Relaxed point defects in Sn2CdZnO6 (Ibca)

Each is one defect in a periodic cell, named by the atoms that it adds and removes. Nearby atoms may have rearranged, and its site needn't be the most stable one. Unless it was free, the lattice is the bulk crystal's, which may come from another functional.

O in place of one Sn atom (Cd8O49Sn15Zn8, charge -4), loosely relaxed in r2SCAN:
80
Lattice="-9.8377 0 0 0 -9.9339 0 0 0 10.1556" pbc="T T T"
Cd -7.458 -5.433 0.032
Cd -2.465 -9.587 0.054
Cd -7.368 -0.251 0.053
Zn -5.02 -7.499 0.385
Zn -9.804 -2.477 0.353
O -9.26 -6.22 0.962
O -6.272 -8.788 1.235
O -5.692 -5.837 1.165
O -8.301 -3.732 1.203
O -3.824 -3.348 1.194
O -5.958 -1.643 1.235
O -1.503 -1.223 1.241
O -0.963 -8.438 1.332
O -3.092 -6.08 1.309
O -3.719 -8.765 1.722
O -1.085 -3.788 1.705
O -8.735 -1.151 1.7
Sn -4.522 -4.926 2.421
Sn -5.252 -9.921 2.527
Sn -9.501 -5.018 2.496
Sn -7.378 -2.516 2.505
Sn -2.436 -2.51 2.53
Sn -2.416 -7.442 2.565
Sn -0.36 -0.044 2.615
O -6.043 -3.898 3.348
O -3.838 -1.253 3.262
O -7.137 -6.947 3.546
O -1.09 -6.1 3.486
O -3.989 -6.458 3.74
O -8.923 -9.068 3.762
O -3.397 -3.773 3.826
O -8.86 -3.439 3.8
O -6.486 -1.317 3.839
O -1.65 -8.712 3.896
O -8.39 -6.246 3.946
O -1.107 -1.59 3.881
O -5.173 -8.997 4.296
Zn -0.003 -7.58 4.743
Zn -5.539 -7.171 4.718
Zn -4.961 -2.507 4.688
Cd -7.252 -9.518 5.012
Cd -2.718 -0.289 4.979
Cd -2.554 -5.359 5.092
Cd -7.423 -4.598 5.066
Zn -0.022 -2.415 5.408
O -6.431 -6.188 6.24
O -1.053 -6.552 6.314
O -1.591 -3.759 6.295
O -5.96 -3.422 6.317
O -3.953 -1.591 6.325
O -8.274 -1.158 6.326
O -8.827 -8.359 6.393
O -3.282 -8.836 6.519
O -8.797 -3.73 6.718
O -1.108 -1.125 6.761
O -3.746 -6.011 6.892
O -6.175 -8.925 6.96
Sn -9.485 -9.906 7.62
Sn -7.396 -7.452 7.599
Sn -5.306 -4.987 7.628
Sn -0.379 -4.964 7.554
Sn -7.387 -2.462 7.618
Sn -2.486 -2.451 7.587
Sn -4.585 -9.904 7.662
Sn -2.494 -7.433 7.662
O -8.677 -6.014 8.276
O -1.116 -8.789 8.518
O -3.87 -3.758 8.475
O -5.99 -1.215 8.518
O -5.991 -6.563 8.797
O -1.503 -6.159 8.887
O -6.54 -3.813 8.884
O -1.01 -3.374 8.857
O -8.808 -1.52 8.922
O -3.359 -1.171 8.909
O -8.371 -8.659 8.977
O -3.925 -8.33 8.998
Zn -4.967 -2.52 9.83
Zn -0.072 -7.508 9.859
Cd -2.406 -4.589 10.11

O in place of one Sn atom (Cd8O49Sn15Zn8, charge +1, atomic moments summing to 2.7 μB), loosely relaxed in r2SCAN:
80
Lattice="-9.8377 0 0 0 -9.9339 0 0 0 10.1556" pbc="T T T"
Cd -2.424 -9.622 0.007
Cd -7.355 -0.278 0.04
Zn -4.895 -7.576 0.26
Zn -0.011 -2.437 0.302
O -9.274 -6.172 0.908
O -6.19 -8.805 1.115
O -3.539 -6.179 1.211
O -8.35 -3.639 1.188
O -3.94 -3.393 1.244
O -5.968 -1.579 1.233
O -1.465 -1.212 1.246
O -1.008 -8.377 1.302
O -3.726 -8.804 1.698
O -1.233 -3.818 1.685
O -6.241 -6.133 1.772
O -8.664 -1.033 1.779
Sn -9.575 -4.926 2.389
Sn -2.448 -7.416 2.517
Sn -7.4 -2.486 2.545
Sn -2.463 -2.463 2.538
Sn -5.241 -0.006 2.542
Sn -0.348 -9.926 2.592
Sn -4.53 -4.912 2.566
O -6.968 -6.878 2.702
O -7.895 -6.153 3.349
O -3.801 -1.176 3.348
O -0.992 -6.15 3.445
O -6.062 -3.883 3.354
O -8.943 -8.832 3.724
O -3.901 -6.495 3.794
O -8.85 -3.562 3.816
O -1.014 -1.585 3.846
O -1.644 -8.722 3.876
O -3.398 -3.737 3.863
O -6.448 -1.279 3.856
O -5.534 -8.679 4.082
Zn -4.951 -2.478 4.762
Zn -0.169 -7.658 4.865
Cd -7.313 -9.516 5.037
Cd -2.448 -5.302 5.068
Cd -7.405 -4.676 5.083
Cd -2.503 -0.39 5.078
Zn -4.835 -7.486 5.449
Zn -0.001 -2.478 5.425
O -1.037 -6.582 6.293
O -6.465 -6.204 6.293
O -1.531 -3.774 6.315
O -5.951 -3.435 6.307
O -3.911 -1.596 6.342
O -8.284 -1.186 6.306
O -3.365 -8.775 6.352
O -8.803 -8.383 6.396
O -3.835 -6.149 6.745
O -6.039 -8.813 6.848
O -8.741 -3.8 6.754
O -1.105 -1.146 6.801
Sn -7.364 -7.467 7.647
Sn -2.463 -7.472 7.613
Sn -5.281 -4.981 7.611
Sn -0.363 -4.962 7.602
Sn -7.365 -2.479 7.6
Sn -2.457 -2.503 7.627
Sn -9.463 -0.016 7.632
Sn -4.563 -0.037 7.633
O -8.733 -6.123 8.337
O -3.817 -3.846 8.443
O -1.077 -8.78 8.486
O -6.019 -1.175 8.477
O -3.871 -8.396 8.897
O -5.945 -6.521 8.948
O -1.575 -6.153 8.854
O -6.473 -3.79 8.903
O -1.005 -3.397 8.908
O -8.776 -1.527 8.945
O -3.385 -1.234 8.936
O -8.306 -8.716 8.989
Zn -0.079 -7.458 9.802
Zn -4.939 -2.494 9.804
Cd -7.523 -5.312 10.103
Cd -2.486 -4.649 10.137

O in place of one Sn atom (Cd8O49Sn15Zn8, charge -1, atomic moments summing to 0.9 μB), loosely relaxed in r2SCAN:
80
Lattice="-9.8377 0 0 0 -9.9339 0 0 0 10.1556" pbc="T T T"
Cd -2.478 -4.699 0.001
Cd -7.254 -0.308 0.116
Zn -5.029 -7.435 0.276
Zn -9.767 -2.48 0.326
O -6.485 -8.491 1.043
O -6.103 -1.92 1.074
O -8.882 -6.517 1.232
O -3.445 -6.335 1.197
O -1.5 -1.234 1.199
O -1.076 -8.382 1.255
O -8.367 -3.752 1.255
O -3.862 -3.465 1.259
O -6.063 -6.006 1.651
O -1.143 -3.883 1.683
O -8.728 -1.141 1.727
O -3.747 -9 1.821
Sn -7.342 -7.454 2.508
Sn -9.478 -4.969 2.535
Sn -4.596 -4.969 2.534
Sn -2.42 -2.52 2.482
O -4.555 -0.013 2.519
Sn -0.344 -0.002 2.535
Sn -2.421 -7.418 2.586
Sn -7.339 -2.484 2.566
O -3.729 -0.924 3.233
O -8.733 -8.793 3.349
O -1.141 -6.057 3.388
O -6.063 -3.936 3.42
O -3.862 -6.472 3.81
O -8.367 -6.183 3.816
O -8.881 -3.417 3.84
O -1.075 -1.557 3.814
O -1.505 -8.707 3.868
O -3.444 -3.602 3.871
O -6.101 -8.026 3.991
O -6.472 -1.442 4.022
Zn -9.768 -7.456 4.743
Zn -5.028 -2.512 4.792
Cd -7.256 -9.631 4.956
Cd -2.478 -5.24 5.068
Cd -7.428 -4.646 5.076
Cd -2.433 -0.32 5.117
Zn -4.972 -7.38 5.428
Zn -9.811 -2.474 5.407
O -3.402 -8.714 6.314
O -8.797 -8.391 6.307
O -1.028 -6.517 6.31
O -6.494 -6.154 6.339
O -1.537 -3.75 6.32
O -3.889 -1.56 6.3
O -8.308 -1.191 6.304
O -5.951 -3.426 6.353
O -6.022 -8.787 6.793
O -3.83 -6.103 6.756
O -8.75 -3.808 6.784
O -1.099 -1.151 6.792
Sn -7.389 -7.474 7.611
Sn -2.461 -7.45 7.597
Sn -5.308 -4.969 7.612
Sn -0.358 -4.97 7.613
Sn -7.389 -2.465 7.616
Sn -2.461 -2.49 7.627
Sn -9.449 -0.003 7.614
Sn -4.572 -0.003 7.61
O -1.098 -8.788 8.435
O -8.75 -6.131 8.443
O -6.02 -1.151 8.431
O -3.831 -3.834 8.468
O -8.308 -8.748 8.924
O -3.889 -8.381 8.921
O -5.95 -6.513 8.872
O -1.538 -6.189 8.904
O -6.492 -3.784 8.887
O -1.029 -3.424 8.915
O -8.795 -1.547 8.921
O -3.4 -1.222 8.908
Zn -9.812 -7.461 9.821
Zn -4.969 -2.557 9.795
Cd -2.433 -9.618 10.109
Cd -7.426 -5.291 10.153

O in place of one Sn atom (Cd8O49Sn15Zn8, charge -3, atomic moments summing to 0.9 μB), loosely relaxed in r2SCAN:
80
Lattice="-9.8377 0 0 0 -9.9339 0 0 0 10.1556" pbc="T T T"
Cd -7.43 -5.427 0.048
Cd -2.474 -9.584 0.052
Cd -7.385 -0.246 0.067
Zn -9.822 -2.448 0.345
Zn -5.045 -7.523 0.377
O -9.252 -6.22 0.944
O -5.655 -5.854 1.171
O -8.317 -3.718 1.179
O -3.856 -3.35 1.201
O -5.96 -1.627 1.228
O -1.507 -1.203 1.242
O -6.312 -8.771 1.26
O -0.974 -8.431 1.331
O -3.03 -6.024 1.394
O -3.74 -8.74 1.704
O -1.116 -3.758 1.684
O -8.733 -1.153 1.714
Sn -9.551 -4.982 2.433
Sn -5.261 -9.901 2.535
Sn -4.509 -4.963 2.468
Sn -7.369 -2.528 2.492
Sn -2.465 -2.488 2.515
Sn -2.42 -7.454 2.588
Sn -0.342 -0.03 2.612
O -6.057 -3.929 3.34
O -3.835 -1.223 3.277
O -7.198 -6.949 3.44
O -1.015 -6.137 3.511
O -8.896 -8.96 3.692
O -3.953 -6.506 3.812
O -8.334 -6.276 3.815
O -3.407 -3.754 3.833
O -8.857 -3.504 3.793
O -6.497 -1.327 3.837
O -1.647 -8.74 3.907
O -1.079 -1.594 3.866
O -5.237 -8.977 4.292
Zn -4.977 -2.49 4.678
Zn -0.067 -7.601 4.774
Cd -7.272 -9.506 4.997
Cd -2.666 -0.337 5.01
Cd -2.495 -5.317 5.061
Cd -7.41 -4.608 5.061
Zn -4.922 -7.428 5.375
Zn -0.02 -2.43 5.395
O -6.465 -6.193 6.215
O -1.068 -6.544 6.327
O -1.585 -3.75 6.299
O -5.97 -3.408 6.309
O -3.96 -1.576 6.337
O -8.287 -1.154 6.315
O -3.359 -8.768 6.436
O -8.837 -8.362 6.373
O -8.795 -3.743 6.714
O -3.85 -6.115 6.772
O -1.128 -1.114 6.759
O -6.091 -8.813 6.896
Sn -9.491 -9.91 7.615
Sn -7.422 -7.436 7.589
Sn -5.334 -4.978 7.603
Sn -0.386 -4.949 7.575
Sn -7.4 -2.459 7.613
Sn -2.492 -2.454 7.593
Sn -4.594 -9.915 7.66
Sn -2.496 -7.441 7.653
O -8.719 -6.035 8.311
O -3.861 -3.806 8.423
O -1.13 -8.784 8.497
O -6.028 -1.174 8.492
O -6 -6.551 8.785
O -1.565 -6.137 8.872
O -6.533 -3.793 8.885
O -1.026 -3.366 8.863
O -8.821 -1.519 8.914
O -3.388 -1.19 8.92
O -8.367 -8.673 8.951
O -3.928 -8.344 8.972
Zn -0.076 -7.499 9.845
Zn -4.985 -2.523 9.833
Cd -2.452 -4.576 10.11

Cd in place of one O atom (Cd9O47Sn16Zn8, charge +2), loosely relaxed in r2SCAN:
80
Lattice="-9.8377 0 0 0 -9.9339 0 0 0 10.1556" pbc="T T T"
Cd -2.439 -4.669 0.035
Cd -7.334 -0.32 0.064
Zn -4.772 -7.612 0.283
Zn -0.186 -2.196 0.365
Cd -6.505 -5.482 0.724
O -8.659 -6.468 1.235
O -3.468 -6.248 1.181
O -6.353 -8.6 1.256
O -0.946 -8.338 1.259
O -3.804 -3.364 1.273
O -5.917 -1.518 1.325
O -1.565 -1.132 1.289
O -8.008 -3.908 1.424
O -0.947 -3.727 1.623
O -3.74 -8.843 1.712
O -8.741 -1.18 1.72
Sn -2.445 -7.436 2.525
Sn -5.208 -9.922 2.602
Sn -0.354 -9.918 2.581
Sn -7.422 -7.517 2.626
Sn -9.438 -4.953 2.595
Sn -4.578 -4.925 2.569
Sn -2.419 -2.478 2.579
Sn -7.356 -2.431 2.657
O -1.144 -6.036 3.3
O -8.696 -8.861 3.431
O -3.773 -1.153 3.439
O -6.006 -3.763 3.527
O -3.919 -6.544 3.795
O -3.357 -3.772 3.831
O -0.99 -1.552 3.849
O -1.496 -8.685 3.856
O -5.929 -8.348 3.866
O -8.351 -6.224 3.911
O -8.814 -3.405 3.897
O -6.404 -1.157 3.919
Zn 0.001 -7.508 4.783
Zn -4.885 -2.479 4.785
Cd -2.521 -5.351 5.056
Cd -7.376 -4.657 5.142
Cd -2.424 -0.333 5.108
Cd -7.339 -9.584 5.175
Zn -4.937 -7.444 5.449
Zn -9.836 -2.484 5.449
O -1.082 -6.618 6.242
O -3.44 -8.75 6.29
O -1.574 -3.778 6.279
O -3.9 -1.59 6.345
O -8.816 -8.385 6.394
O -6.474 -6.201 6.407
O -5.92 -3.439 6.405
O -8.305 -1.23 6.358
O -3.844 -6.13 6.792
O -1.097 -1.192 6.812
O -6.043 -8.814 6.875
O -8.747 -3.859 6.867
Sn -0.474 -5.076 7.45
Sn -2.502 -7.502 7.593
Sn -7.301 -2.465 7.599
Sn -2.482 -2.52 7.623
Sn -9.486 -0.023 7.648
Sn -4.559 -0.047 7.623
Sn -7.385 -7.469 7.715
Sn -5.289 -5.002 7.693
O -1.11 -8.793 8.441
O -8.837 -6.145 8.464
O -3.845 -3.826 8.521
O -5.99 -1.192 8.533
O -1.598 -6.186 8.847
O -3.895 -8.431 8.88
O -0.98 -3.487 8.895
O -3.35 -1.227 8.937
O -8.329 -8.759 8.989
O -5.951 -6.545 9.014
O -6.542 -3.83 9.008
O -8.808 -1.605 8.976
Cd -8.669 -4.25 9.574
Zn -9.811 -7.466 9.834
Zn -4.849 -2.447 9.896
Cd -2.409 -9.571 10.132

Cd in place of one O atom (Cd9O47Sn16Zn8, charge +4), loosely relaxed in r2SCAN:
80
Lattice="-9.8377 0 0 0 -9.9339 0 0 0 10.1556" pbc="T T T"
Cd -2.421 -4.669 0.041
Cd -7.301 -0.319 0.036
Zn -4.82 -7.659 0.253
Zn -0.13 -2.229 0.461
Cd -6.694 -5.377 0.574
O -3.655 -6.212 1.18
O -8.265 -3.801 1.221
O -6.375 -8.565 1.309
O -0.916 -8.299 1.27
O -8.544 -6.49 1.324
O -3.769 -3.355 1.327
O -5.879 -1.536 1.283
O -1.538 -1.113 1.324
O -3.745 -8.837 1.675
O -1.022 -3.707 1.69
O -8.693 -1.142 1.717
Sn -2.455 -7.471 2.508
Sn -7.344 -2.516 2.512
Sn -0.339 -9.932 2.596
Sn -9.469 -4.975 2.561
Sn -4.309 -4.899 2.618
Sn -2.397 -2.43 2.632
Sn -5.187 -0.016 2.586
Sn -7.51 -7.628 2.718
O -6.238 -4.516 2.687
O -1.293 -5.937 3.175
O -8.683 -8.996 3.547
O -3.702 -1.057 3.467
O -3.925 -6.554 3.799
O -8.687 -3.469 3.826
O -1.463 -8.661 3.856
O -5.93 -8.425 3.887
O -0.941 -1.58 3.887
O -6.313 -1.425 3.887
O -8.465 -6.308 3.958
O -3.474 -3.65 3.974
Zn -9.81 -7.62 4.891
Zn -4.785 -2.357 4.893
Cd -2.499 -5.352 5.067
Cd -7.375 -4.74 5.107
Cd -7.238 -9.708 5.19
Cd -2.33 -0.301 5.162
Zn -4.919 -7.473 5.486
Zn -9.797 -2.513 5.455
O -1.075 -6.645 6.239
O -3.417 -8.74 6.292
O -1.553 -3.79 6.273
O -5.878 -3.469 6.259
O -8.292 -1.264 6.313
O -8.755 -8.44 6.416
O -6.446 -6.203 6.428
O -3.83 -1.556 6.401
O -3.81 -6.135 6.788
O -8.724 -3.879 6.822
O -1.051 -1.205 6.831
O -6.008 -8.807 6.882
Sn -0.474 -5.109 7.434
Sn -7.209 -2.449 7.502
Sn -2.478 -7.513 7.607
Sn -4.513 -0.028 7.646
Sn -7.371 -7.476 7.722
Sn -5.239 -5.004 7.668
Sn -2.424 -2.518 7.653
Sn -9.449 -0.045 7.67
O -1.074 -8.793 8.442
O -8.816 -6.144 8.475
O -3.822 -3.819 8.524
O -5.953 -1.19 8.496
O -3.863 -8.429 8.891
O -1.586 -6.191 8.863
O -6.481 -3.815 8.913
O -0.991 -3.486 8.897
O -8.751 -1.623 8.949
O -8.303 -8.751 9.014
O -3.318 -1.23 8.969
O -5.922 -6.523 9.066
Cd -8.671 -4.081 9.318
Zn -9.801 -7.47 9.806
Zn -4.783 -2.432 9.863
Cd -2.354 -9.576 10.13

Cd in place of one O atom (Cd9O47Sn16Zn8, charge +3, atomic moments summing to 0.7 μB), loosely relaxed in r2SCAN:
80
Lattice="-9.8377 0 0 0 -9.9339 0 0 0 10.1556" pbc="T T T"
Cd -2.42 -4.674 0.045
Cd -7.302 -0.33 0.039
Zn -4.83 -7.655 0.263
Zn -0.129 -2.23 0.448
Cd -6.671 -5.399 0.634
O -3.639 -6.22 1.18
O -8.253 -3.809 1.235
O -6.366 -8.602 1.293
O -0.92 -8.306 1.267
O -8.599 -6.485 1.294
O -3.777 -3.365 1.326
O -5.879 -1.55 1.288
O -1.534 -1.111 1.322
O -3.737 -8.842 1.678
O -1.025 -3.698 1.678
O -8.695 -1.146 1.716
Sn -2.453 -7.473 2.511
Sn -7.348 -2.513 2.531
Sn -0.326 -9.92 2.592
Sn -9.482 -4.971 2.559
Sn -4.342 -4.914 2.617
Sn -2.399 -2.433 2.628
Sn -5.184 -0.022 2.583
Sn -7.463 -7.578 2.697
O -6.255 -4.457 2.783
O -1.316 -5.921 3.169
O -8.657 -8.964 3.512
O -3.698 -1.064 3.467
O -3.925 -6.564 3.805
O -8.719 -3.458 3.838
O -1.447 -8.654 3.863
O -5.91 -8.437 3.887
O -0.942 -1.566 3.883
O -6.31 -1.414 3.9
O -8.482 -6.287 3.951
O -3.479 -3.658 3.966
Zn -9.789 -7.605 4.879
Zn -4.786 -2.367 4.891
Cd -2.505 -5.352 5.064
Cd -7.357 -4.732 5.085
Cd -7.244 -9.7 5.174
Cd -2.331 -0.298 5.155
Zn -9.794 -2.511 5.444
Zn -4.92 -7.478 5.477
O -1.074 -6.646 6.235
O -3.412 -8.745 6.298
O -1.552 -3.787 6.269
O -5.877 -3.469 6.27
O -8.291 -1.26 6.313
O -8.756 -8.441 6.409
O -6.445 -6.206 6.415
O -3.829 -1.558 6.4
O -3.809 -6.137 6.791
O -8.717 -3.881 6.824
O -1.054 -1.204 6.83
O -6.007 -8.814 6.877
Sn -0.467 -5.105 7.426
Sn -7.221 -2.458 7.51
Sn -2.477 -7.512 7.608
Sn -4.514 -0.031 7.648
Sn -7.366 -7.479 7.716
Sn -5.245 -5.01 7.673
Sn -2.425 -2.518 7.654
Sn -9.45 -0.044 7.668
O -1.075 -8.792 8.443
O -8.816 -6.153 8.455
O -3.818 -3.824 8.521
O -5.957 -1.194 8.494
O -3.868 -8.426 8.894
O -1.583 -6.186 8.857
O -6.481 -3.818 8.927
O -0.988 -3.482 8.896
O -8.755 -1.625 8.946
O -8.302 -8.756 9.007
O -3.323 -1.233 8.972
O -5.932 -6.525 9.057
Cd -8.663 -4.12 9.343
Zn -9.787 -7.459 9.821
Zn -4.795 -2.445 9.87
Cd -2.357 -9.574 10.131

Cd in place of one Sn atom (Cd9O48Sn15Zn8, charge -2), loosely relaxed in r2SCAN:
80
Lattice="-9.8377 0 0 0 -9.9339 0 0 0 10.1556" pbc="T T T"
Cd -2.463 -9.6 0.009
Cd -7.368 -5.303 0.01
Cd -2.445 -4.603 0
Cd -7.351 -0.325 0.04
Zn -4.926 -7.483 0.362
Zn -9.817 -2.473 0.356
O -6.519 -8.563 1.094
O -6.07 -1.754 1.149
O -0.958 -8.385 1.226
O -8.838 -6.498 1.236
O -3.367 -6.121 1.226
O -8.349 -3.764 1.232
O -1.513 -1.223 1.238
O -3.878 -3.394 1.259
O -3.733 -8.694 1.593
O -6.024 -6.052 1.685
O -1.116 -3.819 1.716
O -8.734 -1.152 1.707
Sn -2.454 -7.452 2.504
Sn -7.358 -7.433 2.53
Sn -9.488 -4.97 2.533
Sn -4.543 -4.969 2.536
Sn -7.359 -2.507 2.538
Cd -5.275 -0.002 2.534
Sn -0.342 -0.002 2.534
Sn -2.455 -2.486 2.566
O -8.735 -8.785 3.362
O -1.114 -6.12 3.355
O -6.023 -3.886 3.386
O -3.734 -1.242 3.474
O -1.513 -8.717 3.83
O -3.877 -6.544 3.812
O -8.346 -6.174 3.837
O -3.369 -3.814 3.847
O -8.84 -3.44 3.832
O -0.958 -1.554 3.842
O -6.068 -8.184 3.92
O -6.522 -1.375 3.974
Zn -9.814 -7.467 4.711
Zn -4.928 -2.459 4.702
Cd -7.352 -9.613 5.028
Cd -2.443 -5.336 5.069
Cd -7.369 -4.635 5.06
Cd -2.464 -0.339 5.06
Zn -4.951 -7.433 5.375
Zn -9.815 -2.478 5.402
O -3.399 -8.714 6.286
O -8.816 -8.381 6.32
O -1.006 -6.535 6.321
O -6.462 -6.168 6.329
O -1.528 -3.76 6.318
O -5.928 -3.415 6.329
O -8.325 -1.206 6.317
O -3.898 -1.564 6.357
O -6.032 -8.799 6.793
O -3.813 -6.106 6.767
O -8.729 -3.823 6.776
O -1.118 -1.142 6.786
Sn -7.372 -7.462 7.617
Sn -2.467 -7.457 7.603
Sn -5.28 -4.969 7.612
Sn -0.352 -4.969 7.613
Sn -7.372 -2.475 7.608
Sn -2.466 -2.482 7.621
Sn -9.481 -0.002 7.613
Sn -4.56 -0.003 7.611
O -1.119 -8.797 8.438
O -8.727 -6.114 8.448
O -6.031 -1.14 8.432
O -3.814 -3.83 8.458
O -8.326 -8.73 8.908
O -3.898 -8.374 8.866
O -5.926 -6.524 8.897
O -1.529 -6.178 8.905
O -6.462 -3.77 8.896
O -1.008 -3.405 8.903
O -8.816 -1.556 8.907
O -3.399 -1.224 8.938
Zn -9.817 -7.457 9.824
Zn -4.952 -2.508 9.851

Cd in place of one Sn atom (Cd9O48Sn15Zn8, charge -1, atomic moments summing to 0.9 μB), loosely relaxed in r2SCAN:
80
Lattice="-9.8377 0 0 0 -9.9339 0 0 0 10.1556" pbc="T T T"
Cd -7.376 -5.301 0.002
Cd -7.347 -0.322 0.026
Zn -4.926 -7.466 0.347
Zn -9.821 -2.476 0.348
O -6.484 -8.594 1.127
O -6.062 -1.747 1.145
O -0.969 -8.381 1.23
O -8.835 -6.507 1.238
O -3.378 -6.132 1.225
O -8.352 -3.764 1.228
O -1.518 -1.219 1.238
O -3.886 -3.398 1.259
O -3.738 -8.689 1.606
O -6.032 -6.065 1.69
O -1.121 -3.83 1.705
O -8.731 -1.145 1.698
Sn -7.375 -7.437 2.533
Sn -2.434 -7.44 2.511
Sn -9.491 -4.97 2.532
Sn -4.558 -4.967 2.532
Sn -7.374 -2.5 2.532
Cd -5.248 -0.005 2.53
Sn -0.341 -0.002 2.533
Sn -2.435 -2.498 2.556
O -8.73 -8.792 3.373
O -1.121 -6.106 3.365
O -6.03 -3.871 3.383
O -3.75 -1.261 3.466
O -1.516 -8.719 3.831
O -3.89 -6.537 3.814
O -8.35 -6.175 3.839
O -8.835 -3.432 3.827
O -0.971 -1.556 3.837
O -6.064 -8.194 3.927
O -3.381 -3.802 3.854
O -6.49 -1.355 3.955
Zn -9.818 -7.463 4.719
Zn -4.929 -2.474 4.724
Cd -7.347 -9.619 5.04
Cd -2.45 -5.325 5.074
Cd -7.378 -4.637 5.067
Cd -2.457 -0.338 5.068
Zn -4.948 -7.432 5.399
Zn -9.82 -2.48 5.4
O -3.4 -8.716 6.291
O -8.809 -8.383 6.32
O -1.011 -6.534 6.317
O -6.46 -6.168 6.332
O -1.529 -3.764 6.314
O -5.931 -3.413 6.324
O -3.894 -1.563 6.35
O -8.319 -1.202 6.304
O -6.034 -8.8 6.789
O -3.811 -6.107 6.766
O -8.733 -3.815 6.776
O -1.111 -1.147 6.785
Sn -7.37 -7.464 7.622
Sn -2.466 -7.453 7.605
Sn -5.276 -4.969 7.612
Sn -0.353 -4.968 7.613
Sn -7.372 -2.474 7.604
Sn -2.465 -2.484 7.619
Sn -9.477 -0.003 7.614
Sn -4.562 -0.003 7.612
O -1.112 -8.793 8.437
O -8.731 -6.12 8.445
O -6.033 -1.14 8.432
O -3.813 -3.829 8.458
O -8.32 -8.731 8.922
O -3.894 -8.375 8.874
O -5.929 -6.526 8.9
O -1.528 -6.177 8.908
O -6.461 -3.771 8.891
O -1.012 -3.405 8.904
O -8.811 -1.556 8.906
O -3.398 -1.221 8.932
Zn -9.822 -7.455 9.821
Zn -4.946 -2.506 9.83
Cd -2.452 -4.613 10.148
Cd -2.456 -9.598 10.154

Zn in place of one O atom (Cd8O47Sn16Zn9, charge +2), loosely relaxed in r2SCAN:
80
Lattice="-9.8377 0 0 0 -9.9339 0 0 0 10.1556" pbc="T T T"
Cd -2.442 -9.605 0.002
Zn -4.916 -7.447 0.298
Zn -0.017 -2.486 0.289
O -8.929 -6.505 1.17
O -8.331 -3.81 1.244
O -3.903 -3.403 1.24
O -5.999 -1.698 1.167
O -1.574 -1.219 1.249
O -6.503 -8.818 1.274
O -1.007 -8.409 1.257
O -3.411 -6.185 1.257
O -1.124 -3.832 1.671
O -8.772 -1.195 1.664
O -3.937 -8.7 1.889
O -5.985 -6.317 1.895
Sn -7.681 -7.522 2.376
Sn -5.28 -0.27 2.401
Sn -2.354 -7.426 2.507
Sn -4.569 -4.906 2.511
Sn -9.53 -4.938 2.559
Sn -7.456 -2.525 2.551
Sn -2.441 -2.534 2.55
Sn -0.391 -0.076 2.562
O -8.74 -8.896 3.4
Zn -5.268 -7.775 3.358
O -1.149 -6.068 3.404
O -6.059 -3.832 3.356
O -3.811 -1.231 3.365
O -8.386 -6.224 3.794
O -3.405 -3.807 3.846
O -8.845 -3.427 3.843
O -1.043 -1.595 3.842
O -6.482 -1.202 3.789
O -1.508 -8.712 3.852
O -3.912 -6.547 3.867
Zn -0.024 -7.455 4.807
Zn -4.899 -2.527 4.774
Cd -7.24 -9.506 5.047
Cd -2.47 -5.3 5.13
Cd -7.387 -4.691 5.056
Cd -2.487 -0.321 5.067
Zn -9.836 -2.474 5.424
Zn -4.855 -7.4 5.789
O -8.267 -1.165 6.248
O -8.773 -8.358 6.306
O -1.525 -3.748 6.32
O -5.936 -3.417 6.296
O -3.895 -1.553 6.327
O -3.367 -8.716 6.378
O -1.016 -6.525 6.354
O -6.426 -6.165 6.357
O -8.725 -3.809 6.736
O -1.098 -1.132 6.743
O -6.006 -8.769 6.821
O -3.782 -6.088 6.875
Sn -9.463 -9.932 7.567
Sn -7.399 -7.431 7.641
Sn -5.28 -4.921 7.643
Sn -0.342 -4.939 7.615
Sn -7.379 -2.467 7.558
Sn -2.438 -2.464 7.613
Sn -4.547 -0.024 7.646
Sn -2.412 -7.455 7.666
O -8.713 -6.073 8.445
O -6.028 -1.15 8.441
O -1.088 -8.814 8.464
O -3.81 -3.793 8.46
O -8.831 -1.566 8.844
O -8.323 -8.708 8.922
O -6.47 -3.741 8.897
O -1.019 -3.402 8.906
O -3.384 -1.214 8.934
O -3.889 -8.385 8.961
O -5.943 -6.506 8.955
O -1.491 -6.181 8.951
Zn -0.023 -7.463 9.751
Zn -4.919 -2.517 9.757
Cd -7.386 -5.287 10.149
Cd -2.476 -4.637 10.134
Cd -7.422 -0.382 10.107
